Relaxed crystal structures

Mg2TiO3 (P31m), no spin, relaxed in r2SCAN+U:
{"group": "P31m", "cell": {"a": 5.108, "c": 7.577}, "sites": [["Ti", "3c", 0.2892, 0, 0], ["O", "1a", 0, 0, 0.2016], ["O", "2b", "1/3", "2/3", 0.1741], ["Mg", "3c", 0.6621, 0, 0.339], ["O", "3c", 0.3358, 0, 0.5016], ["Mg", "1a", 0, 0, 0.6536], ["Mg", "2b", "1/3", "2/3", 0.6642], ["O", "3c", 0.6667, 0, 0.819]]}

MgTiO2 (C2), relaxed in r2SCAN+U:
{"group": "C2", "cell": {"a": 10.492, "b": 6.079, "c": 7.571, "beta": 90.1}, "sites": [["Mg", "2a", 0, 0, 0], ["Mg", "2a", 0, 0.4938, 0], ["Mg", "4c", 0.1687, 0.4966, 0.3272], ["Mg", "4c", 0.248, 0.7462, 0.9997], ["Ti", "4c", 0.0798, 0.748, 0.6674], ["Ti", "4c", 0.0851, 0.2522, 0.6689], ["Ti", "4c", 0.1649, 0.0017, 0.3335], ["O", "2b", 0, 0.0124, 0.5], ["O", "2b", 0, 0.4994, 0.5], ["O", "4c", 0.0833, 0.7365, 0.1568], ["O", "4c", 0.0875, 0.2515, 0.1557], ["O", "4c", 0.1675, 0.9956, 0.8383], ["O", "4c", 0.1693, 0.4931, 0.8473], ["O", "4c", 0.2441, 0.7575, 0.5013]]}

Al4Ti3O12 (R3m), no spin, relaxed in r2SCAN+U:
{"group": "R3m", "cell": {"a": 6.164, "c": 17.571}, "sites": [["Ti", "9b", 0.4999, 0.5001, 0.002], ["O", "9b", 0.8145, 0.1855, 0.0568], ["O", "9b", 0.1869, 0.8131, 0.9422], ["O", "3a", 0, 0, 0.3936], ["O", "3a", 0, 0, 0.6091], ["Al", "9b", 0.8344, 0.1656, 0.1672], ["Al", "3a", 0, 0, 0.5026], ["O", "9b", 0.4991, 0.5009, 0.169], ["O", "3a", 0, 0, 0.1553]]}

Fe2TiO5 (Cmc21), relaxed in r2SCAN+U:
{"group": "Cmc2_1", "cell": {"a": 16.23, "b": 6.025, "c": 5.329}, "sites": [["Fe", "8b", 0.2022, 0.1473, 0.29], ["O", "8b", 0.2372, 0.1239, 0.6326], ["O", "8b", 0.0936, 0.1823, 0.2433], ["Ti", "4a", 0, 0.3305, 0.3209], ["O", "4a", 0, 0.4084, 0.6499]]}

Fe2TiO5 (Pm), relaxed in r2SCAN+U:
{"group": "Pm", "cell": {"a": 10.467, "b": 3.071, "c": 8.192, "beta": 116.54}, "sites": [["Fe", "1a", 0.0267, 0, 0.0809], ["Fe", "1a", 0.5307, 0, 0.1173], ["Fe", "1b", 0.2136, 0.5, 0.8941], ["Fe", "1b", 0.7063, 0.5, 0.91], ["O", "1b", 0.0759, 0.5, -0.0154], ["O", "1b", 0.5984, 0.5, 0.0408], ["O", "1a", 0.3302, 0, 0.991], ["O", "1a", 0.8263, 0, 0.9843], ["Ti", "1a", 0.4811, 0, 0.4931], ["Ti", "1b", 0.225, 0.5, 0.5014], ["O", "1a", 0.1101, 0, 0.3295], ["O", "1b", 0.5944, 0.5, 0.6649], ["O", "1b", 0.3609, 0.5, 0.3747], ["O", "1a", 0.3457, 0, 0.6177], ["O", "1a", 0.5766, 0, 0.3557], ["O", "1b", 0.1385, 0.5, 0.6492]]}

Fe2Ti2O7 (Cm), relaxed in r2SCAN+U:
{"group": "Cm", "cell": {"a": 20.19, "b": 3.039, "c": 10.092, "beta": 104.05}, "sites": [["Fe", "2a", 0.0309, 0, 0.0155], ["Fe", "2a", 0.0266, 0, 0.5071], ["Fe", "2a", 0.4438, 0, 0.217], ["Fe", "2a", 0.448, 0, 0.7253], ["O", "2a", 0.4968, 0, 0.0874], ["O", "2a", 0.4959, 0, 0.588], ["O", "2a", -0.0283, 0, 0.3281], ["O", "2a", -0.0154, 0, 0.8299], ["O", "2a", 0.1237, 0, 0.0483], ["O", "2a", 0.1149, 0, 0.5053], ["O", "2a", 0.6376, 0, 0.2941], ["Ti", "2a", 0.1782, 0, 0.4067], ["Ti", "2a", 0.6873, 0, 0.142], ["O", "2a", 0.2299, 0, 0.2431], ["O", "2a", 0.736, 0, 0.5086], ["O", "2a", 0.7388, 0, 0.0077], ["Ti", "2a", 0.2962, 0, -0.0376], ["Ti", "2a", 0.7903, 0, 0.6908], ["O", "2a", 0.247, 0, 0.7489], ["O", "2a", 0.8385, 0, 0.8918], ["O", "2a", 0.3551, 0, 0.662], ["O", "2a", 0.3563, 0, 0.1257]]}

Fe2Ti2O7 (Cm), relaxed in HSE06:
{"group": "Cm", "cell": {"a": 20.15, "b": 3.028, "c": 10.076, "beta": 104.02}, "sites": [["Fe", "2a", 0.0309, 0, 0.0155], ["Fe", "2a", 0.0254, 0, 0.5061], ["Fe", "2a", 0.4435, 0, 0.2162], ["Fe", "2a", 0.4478, 0, 0.7256], ["O", "2a", 0.4969, 0, 0.0874], ["O", "2a", 0.495, 0, 0.5872], ["O", "2a", 0.9709, 0, 0.3272], ["O", "2a", 0.9846, 0, 0.8299], ["O", "2a", 0.1234, 0, 0.051], ["O", "2a", 0.1136, 0, 0.5038], ["O", "2a", 0.6383, 0, 0.2971], ["Ti", "2a", 0.1776, 0, 0.4088], ["Ti", "2a", 0.6875, 0, 0.1444], ["O", "2a", 0.2295, 0, 0.244], ["O", "2a", 0.7355, 0, 0.5116], ["O", "2a", 0.7383, 0, 0.0104], ["Ti", "2a", 0.2956, 0, 0.9638], ["Ti", "2a", 0.7896, 0, 0.6925], ["O", "2a", 0.2468, 0, 0.7496], ["O", "2a", 0.8368, 0, 0.8932], ["O", "2a", 0.3551, 0, 0.6649], ["O", "2a", 0.3564, 0, 0.1245]]}
